Computed properties of Rb2Al2AsP (P2/c)

This crystal was built from RbInP (C2/m; itself a constructed crystal) by replacing In by Al, then making a 2 + 2 superlattice of P and As (010) planes (on the ordered crystal's own axes).

Method
VASP relaxed the cell in HSE06, with PBE PAW potentials (Al, P, As, Rb_sv), a 450 eV cutoff, Gaussian smearing of 0.02 eV, 25% exact exchange screened at 0.2 1/Å, and energies, forces and stresses corrected to twice the k-points along each axis by r2SCAN's change. A copy was also relaxed with r2SCAN (VASP) and the machine-learned potential PET-OMat-S+D3(BJ).

Computing times, on virtual CPUs of a shared Intel Xeon server
Method | k-points | One run
HSE06 (VASP) | 2×2×2 | not given
r2SCAN (VASP) | 3×3×2 | not given
rSCAN (GPAW) | 3×3×2 | 12 min on 6 CPUs
MS1 (VASP) | 3×3×2 | not given
PET-OMat-S+D3(BJ) | n/a | under 1 s on 1 CPU
One run is the wall time to compute the 24-atom cell from scratch, at fixed geometry with those k-points, plus any analysis of its bands, orbitals and charges, which differs between methods. Semilocal runs correct the energies, forces and stresses of HSE06 (VASP) for a coarse k-mesh, and a single run's time leaves them out.

The formation energy's elemental references include orthorhombic P. The HSE06 k-mesh is coarse, which can put its gap about 0.05 eV off.

Structure
data_Rb2Al2AsP
_symmetry_space_group_name_H-M 'P2/c'
_symmetry_Int_Tables_number 13
_cell_length_a 8.56
_cell_length_b 8.052
_cell_length_c 10.796
_cell_angle_alpha 90
_cell_angle_beta 119.45
_cell_angle_gamma 90
loop_
_atom_site_label
_atom_site_fract_x
_atom_site_fract_y
_atom_site_fract_z
As1 0.2066 0.6256 0.0367
P1 0.198 0.1242 0.0365
Rb1 0.3543 0.3725 0.3144
Rb2 0.3582 0.1229 0.8211
Al1 0.0411 0.6318 0.3958
Al2 0.039 0.1185 0.3963

Stability
At 0 K, PET-OMat-S+D3(BJ) finds no imaginary vibration at the zone centre.

Properties
Band gap (eV): HSE06 gives 1.10, r2SCAN gives 0.79
Formation energy (eV/atom): HSE06 gives −0.519, r2SCAN gives −0.576, PET-OMat-S+D3(BJ) gives −0.440
Volume per atom (Å³): HSE06 gives 27.00, r2SCAN gives 26.87, PET-OMat-S+D3(BJ) gives 26.08
Bulk modulus (GPa): PET-OMat-S+D3(BJ) gives 31

In HSE06 the gap is indirect. LDA in the program VASP disagrees on the band gap, giving 0.47 eV.